Relaxed crystal structures

CrMo7S14 (R3), relaxed in r2SCAN+rVV10:
{"group": "R3", "cell": {"a": 8.433, "c": 19.203}, "sites": [["Cr", "3a", 0, 0, 0.1601], ["Mo", "3a", 0, 0, 0], ["Mo", "9b", 0.2861, 0.8564, 0], ["Mo", "9b", 0.7133, 0.1439, -0.0001], ["S", "9b", 0.2448, 0.0495, 0.0818], ["S", "9b", 0.2375, 0.0474, 0.9193], ["S", "9b", 0.5241, 0.9047, 0.0809], ["S", "9b", 0.5221, 0.9028, 0.9175], ["S", "3a", 0, 0, 0.7479], ["S", "3a", 0, 0, 0.5845]]}

Mo7Tc2Pb (P4/nmm), relaxed in r2SCAN+rVV10:
{"group": "P4/nmm", "origin": 2, "cell": {"a": 3.136, "c": 33.603}, "sites": [["Mo", "2c", 0.25, 0.25, 0.0229], ["Mo", "2c", 0.25, 0.25, 0.9291], ["Mo", "2c", 0.25, 0.25, 0.1165], ["Mo", "2c", 0.25, 0.25, 0.8357], ["Tc", "2c", 0.25, 0.25, 0.2087], ["Mo", "2c", 0.25, 0.25, 0.7419], ["Mo", "2c", 0.25, 0.25, 0.3019], ["Mo", "2c", 0.25, 0.25, 0.6488], ["Tc", "2c", 0.25, 0.25, 0.3911], ["Pb", "2c", 0.25, 0.25, 0.5464]]}

Mo6Tc3Tl (P4/nmm), relaxed in r2SCAN+rVV10:
{"group": "P4/nmm", "origin": 2, "cell": {"a": 3.118, "c": 33.268}, "sites": [["Mo", "2c", 0.25, 0.25, 0.0223], ["Tc", "2c", 0.25, 0.25, 0.929], ["Mo", "2c", 0.25, 0.25, 0.1166], ["Mo", "2c", 0.25, 0.25, 0.8357], ["Tc", "2c", 0.25, 0.25, 0.2092], ["Mo", "2c", 0.25, 0.25, 0.7407], ["Mo", "2c", 0.25, 0.25, 0.3038], ["Mo", "2c", 0.25, 0.25, 0.6464], ["Tc", "2c", 0.25, 0.25, 0.3947], ["Tl", "2c", 0.25, 0.25, 0.5422]]}

Mo7Tc2Tl (P4/nmm), no spin, relaxed in r2SCAN+rVV10:
{"group": "P4/nmm", "origin": 2, "cell": {"a": 3.126, "c": 33.361}, "sites": [["Mo", "2c", 0.25, 0.25, 0.0231], ["Mo", "2c", 0.25, 0.25, 0.9283], ["Mo", "2c", 0.25, 0.25, 0.1177], ["Mo", "2c", 0.25, 0.25, 0.8341], ["Tc", "2c", 0.25, 0.25, 0.2106], ["Mo", "2c", 0.25, 0.25, 0.7393], ["Mo", "2c", 0.25, 0.25, 0.3048], ["Mo", "2c", 0.25, 0.25, 0.6456], ["Tc", "2c", 0.25, 0.25, 0.3952], ["Tl", "2c", 0.25, 0.25, 0.5419]]}

Mo7Tc2Sn (P4/nmm), relaxed in r2SCAN+rVV10:
{"group": "P4/nmm", "origin": 2, "cell": {"a": 3.127, "c": 33.149}, "sites": [["Mo", "2c", 0.25, 0.25, 0.0233], ["Mo", "2c", 0.25, 0.25, 0.928], ["Mo", "2c", 0.25, 0.25, 0.1183], ["Mo", "2c", 0.25, 0.25, 0.8332], ["Tc", "2c", 0.25, 0.25, 0.2119], ["Mo", "2c", 0.25, 0.25, 0.7379], ["Mo", "2c", 0.25, 0.25, 0.3065], ["Mo", "2c", 0.25, 0.25, 0.6436], ["Tc", "2c", 0.25, 0.25, 0.3979], ["Sn", "2c", 0.25, 0.25, 0.5435]]}

Mo7Tc2Sn (Cmcm), no spin, relaxed in r2SCAN+rVV10:
{"group": "Cmcm", "cell": {"a": 3.12, "b": 65.955, "c": 3.137}, "sites": [["Sn", "4c", 0, 0.0212, 0.25], ["Tc", "4c", 0, 0.4502, 0.25], ["Mo", "4c", 0, 0.071, 0.25], ["Mo", "4c", 0, 0.4041, 0.25], ["Mo", "4c", 0, 0.1183, 0.25], ["Tc", "4c", 0, 0.3566, 0.25], ["Mo", "4c", 0, 0.1662, 0.25], ["Mo", "4c", 0, 0.3095, 0.25], ["Mo", "4c", 0, 0.2138, 0.25], ["Mo", "4c", 0, 0.2617, 0.25]]}

Mo7Tc2Pb (Cmcm), relaxed in r2SCAN+rVV10:
{"group": "Cmcm", "cell": {"a": 3.134, "b": 67.262, "c": 3.14}, "sites": [["Pb", "4c", 0, 0.0237, 0.25], ["Tc", "4c", 0, 0.4454, 0.25], ["Mo", "4c", 0, 0.0746, 0.25], ["Mo", "4c", 0, 0.4007, 0.25], ["Mo", "4c", 0, 0.1211, 0.25], ["Tc", "4c", 0, 0.3542, 0.25], ["Mo", "4c", 0, 0.1679, 0.25], ["Mo", "4c", 0, 0.3082, 0.25], ["Mo", "4c", 0, 0.2146, 0.25], ["Mo", "4c", 0, 0.2615, 0.25]]}

Mo8TcBi (Cmcm), no spin, relaxed in r2SCAN+rVV10:
{"group": "Cmcm", "cell": {"a": 3.149, "b": 68.221, "c": 3.151}, "sites": [["Bi", "4c", 0, 0.0278, 0.25], ["Tc", "4c", 0, 0.4436, 0.25], ["Mo", "4c", 0, 0.0773, 0.25], ["Mo", "4c", 0, 0.3992, 0.25], ["Mo", "4c", 0, 0.1231, 0.25], ["Mo", "4c", 0, 0.3533, 0.25], ["Mo", "4c", 0, 0.1693, 0.25], ["Mo", "4c", 0, 0.3072, 0.25], ["Mo", "4c", 0, 0.2153, 0.25], ["Mo", "4c", 0, 0.2613, 0.25]]}

Mo8TcSb (Cmcm), no spin, relaxed in r2SCAN+rVV10:
{"group": "Cmcm", "cell": {"a": 3.144, "b": 66.741, "c": 3.146}, "sites": [["Sb", "4c", 0, 0.0252, 0.25], ["Tc", "4c", 0, 0.4485, 0.25], ["Mo", "4c", 0, 0.0735, 0.25], ["Mo", "4c", 0, 0.4028, 0.25], ["Mo", "4c", 0, 0.1202, 0.25], ["Mo", "4c", 0, 0.3557, 0.25], ["Mo", "4c", 0, 0.1674, 0.25], ["Mo", "4c", 0, 0.3086, 0.25], ["Mo", "4c", 0, 0.2145, 0.25], ["Mo", "4c", 0, 0.2616, 0.25]]}

W5Mo3TcSb (Cmcm), relaxed in r2SCAN+rVV10:
{"group": "Cmcm", "cell": {"a": 3.156, "b": 66.819, "c": 3.158}, "sites": [["Sb", "4c", 0, 0.0246, 0.25], ["Mo", "4c", 0, 0.4482, 0.25], ["W", "4c", 0, 0.0737, 0.25], ["W", "4c", 0, 0.402, 0.25], ["Mo", "4c", 0, 0.1204, 0.25], ["Tc", "4c", 0, 0.3553, 0.25], ["Mo", "4c", 0, 0.1672, 0.25], ["W", "4c", 0, 0.309, 0.25], ["W", "4c", 0, 0.2143, 0.25], ["W", "4c", 0, 0.2616, 0.25]]}

W10Mo5Tc3PbSb (Amm2), relaxed in r2SCAN+rVV10:
{"group": "Amm2", "cell": {"a": 3.154, "b": 3.151, "c": 67.004}, "sites": [["Sb", "2a", 0, 0, 0.0003], ["Tc", "2b", 0.5, 0, 0.5263], ["Mo", "2a", 0, 0, 0.0483], ["W", "2b", 0.5, 0, 0.5719], ["W", "2a", 0, 0, 0.0951], ["W", "2b", 0.5, 0, 0.6191], ["Mo", "2a", 0, 0, 0.1423], ["W", "2b", 0.5, 0, 0.6662], ["W", "2a", 0, 0, 0.1895], ["Mo", "2b", 0.5, 0, 0.7131], ["Tc", "2a", 0, 0, 0.2358], ["Mo", "2b", 0.5, 0, 0.7597], ["W", "2a", 0, 0, 0.2824], ["W", "2b", 0.5, 0, 0.8065], ["W", "2a", 0, 0, 0.3297], ["W", "2b", 0.5, 0, 0.8538], ["W", "2a", 0, 0, 0.3768], ["Mo", "2b", 0.5, 0, 0.9011], ["Tc", "2a", 0, 0, 0.4213], ["Pb", "2b", 0.5, 0, 0.952]]}

W10Mo5Tc3SnSb (Amm2), no spin, relaxed in r2SCAN+rVV10:
{"group": "Amm2", "cell": {"a": 3.154, "b": 3.143, "c": 66.018}, "sites": [["Sb", "2a", 0, 0, -0.0033], ["Tc", "2b", 0.5, 0, 0.5231], ["Mo", "2a", 0, 0, 0.0455], ["W", "2b", 0.5, 0, 0.5695], ["W", "2a", 0, 0, 0.0931], ["W", "2b", 0.5, 0, 0.6175], ["Mo", "2a", 0, 0, 0.141], ["W", "2b", 0.5, 0, 0.6653], ["W", "2a", 0, 0, 0.189], ["Mo", "2b", 0.5, 0, 0.7129], ["Tc", "2a", 0, 0, 0.2361], ["Mo", "2b", 0.5, 0, 0.7603], ["W", "2a", 0, 0, 0.2834], ["W", "2b", 0.5, 0, 0.8078], ["W", "2a", 0, 0, 0.3314], ["W", "2b", 0.5, 0, 0.8559], ["W", "2a", 0, 0, 0.3793], ["Mo", "2b", 0.5, 0, 0.9038], ["Tc", "2a", 0, 0, 0.4251], ["Sn", "2b", 0.5, 0, 0.9528]]}

W10Mo5Tc3SnBi (Amm2), no spin, relaxed in r2SCAN+rVV10:
{"group": "Amm2", "cell": {"a": 3.155, "b": 3.151, "c": 66.851}, "sites": [["Bi", "2a", 0, 0, -0.0031], ["Tc", "2b", 0.5, 0, 0.5265], ["Mo", "2a", 0, 0, 0.0475], ["W", "2b", 0.5, 0, 0.5716], ["W", "2a", 0, 0, 0.0947], ["W", "2b", 0.5, 0, 0.6189], ["Mo", "2a", 0, 0, 0.1421], ["W", "2b", 0.5, 0, 0.6661], ["W", "2a", 0, 0, 0.1894], ["Mo", "2b", 0.5, 0, 0.713], ["Tc", "2a", 0, 0, 0.2358], ["Mo", "2b", 0.5, 0, 0.7598], ["W", "2a", 0, 0, 0.2825], ["W", "2b", 0.5, 0, 0.8066], ["W", "2a", 0, 0, 0.3299], ["W", "2b", 0.5, 0, 0.854], ["W", "2a", 0, 0, 0.3772], ["Mo", "2b", 0.5, 0, 0.9014], ["Tc", "2a", 0, 0, 0.4221], ["Sn", "2b", 0.5, 0, 0.9498]]}

W7Mo4Tc2Pb (Cmcm), relaxed in r2SCAN+rVV10:
{"group": "Cmcm", "cell": {"a": 3.147, "b": 92.578, "c": 3.151}, "sites": [["Pb", "4c", 0, 0.0172, 0.25], ["Tc", "4c", 0, 0.4605, 0.25], ["Mo", "4c", 0, 0.054, 0.25], ["Mo", "4c", 0, 0.4282, 0.25], ["Mo", "4c", 0, 0.0877, 0.25], ["Tc", "4c", 0, 0.3946, 0.25], ["Mo", "4c", 0, 0.1217, 0.25], ["W", "4c", 0, 0.3612, 0.25], ["W", "4c", 0, 0.1558, 0.25], ["W", "4c", 0, 0.327, 0.25], ["W", "4c", 0, 0.19, 0.25], ["W", "4c", 0, 0.2927, 0.25], ["W", "4c", 0, 0.2243, 0.25], ["W", "4c", 0, 0.2585, 0.25]]}

Mo7Tc2Pb (Cmcm), relaxed in PBEsol:
{"group": "Cmcm", "cell": {"a": 3.121, "b": 67.01, "c": 3.126}, "sites": [["Pb", "4c", 0, 0.0236, 0.25], ["Tc", "4c", 0, 0.4454, 0.25], ["Mo", "4c", 0, 0.0748, 0.25], ["Mo", "4c", 0, 0.4007, 0.25], ["Mo", "4c", 0, 0.1212, 0.25], ["Tc", "4c", 0, 0.3542, 0.25], ["Mo", "4c", 0, 0.168, 0.25], ["Mo", "4c", 0, 0.3081, 0.25], ["Mo", "4c", 0, 0.2146, 0.25], ["Mo", "4c", 0, 0.2614, 0.25]]}

Mo7Tc2Pb (P4/nmm), relaxed in PBEsol:
{"group": "P4/nmm", "origin": 2, "cell": {"a": 3.123, "c": 33.443}, "sites": [["Mo", "2c", 0.25, 0.25, 0.0229], ["Mo", "2c", 0.25, 0.25, 0.929], ["Mo", "2c", 0.25, 0.25, 0.1165], ["Mo", "2c", 0.25, 0.25, 0.8357], ["Tc", "2c", 0.25, 0.25, 0.2088], ["Mo", "2c", 0.25, 0.25, 0.7417], ["Mo", "2c", 0.25, 0.25, 0.302], ["Mo", "2c", 0.25, 0.25, 0.6488], ["Tc", "2c", 0.25, 0.25, 0.3915], ["Pb", "2c", 0.25, 0.25, 0.5457]]}

W7Mo4Tc2Pb (P4/nmm), relaxed in r2SCAN+rVV10:
{"group": "P4/nmm", "origin": 2, "cell": {"a": 3.149, "c": 46.251}, "sites": [["W", "2c", 0.25, 0.25, 0.0171], ["W", "2c", 0.25, 0.25, 0.9485], ["W", "2c", 0.25, 0.25, 0.0856], ["W", "2c", 0.25, 0.25, 0.8799], ["W", "2c", 0.25, 0.25, 0.1541], ["W", "2c", 0.25, 0.25, 0.8114], ["W", "2c", 0.25, 0.25, 0.2225], ["Mo", "2c", 0.25, 0.25, 0.7433], ["Tc", "2c", 0.25, 0.25, 0.2894], ["Mo", "2c", 0.25, 0.25, 0.6752], ["Mo", "2c", 0.25, 0.25, 0.3566], ["Mo", "2c", 0.25, 0.25, 0.6077], ["Tc", "2c", 0.25, 0.25, 0.4212], ["Pb", "2c", 0.25, 0.25, 0.5337]]}

W7Mo4Tc2Pb (P4/nmm), relaxed in r2SCAN+rVV10:
{"group": "P4/nmm", "origin": 2, "cell": {"a": 3.147, "c": 92.674}, "sites": [["W", "2c", 0.25, 0.25, 0.0086], ["W", "2c", 0.25, 0.25, 0.9744], ["W", "2c", 0.25, 0.25, 0.0428], ["W", "2c", 0.25, 0.25, 0.9401], ["W", "2c", 0.25, 0.25, 0.077], ["W", "2c", 0.25, 0.25, 0.9059], ["W", "2c", 0.25, 0.25, 0.1113], ["W", "2c", 0.25, 0.25, 0.8717], ["W", "2c", 0.25, 0.25, 0.1455], ["W", "2c", 0.25, 0.25, 0.8375], ["W", "2c", 0.25, 0.25, 0.1796], ["W", "2c", 0.25, 0.25, 0.8032], ["W", "2c", 0.25, 0.25, 0.2136], ["Tc", "2c", 0.25, 0.25, 0.7695], ["W", "2c", 0.25, 0.25, 0.2476], ["Mo", "2c", 0.25, 0.25, 0.7358], ["Mo", "2c", 0.25, 0.25, 0.2809], ["Tc", "2c", 0.25, 0.25, 0.7024], ["Mo", "2c", 0.25, 0.25, 0.3148], ["Mo", "2c", 0.25, 0.25, 0.669], ["Mo", "2c", 0.25, 0.25, 0.3481], ["Tc", "2c", 0.25, 0.25, 0.6356], ["Mo", "2c", 0.25, 0.25, 0.382], ["Mo", "2c", 0.25, 0.25, 0.6021], ["Mo", "2c", 0.25, 0.25, 0.4158], ["Tc", "2c", 0.25, 0.25, 0.5697], ["Pb", "2c", 0.25, 0.25, 0.4526], ["Pb", "2c", 0.25, 0.25, 0.5147]]}
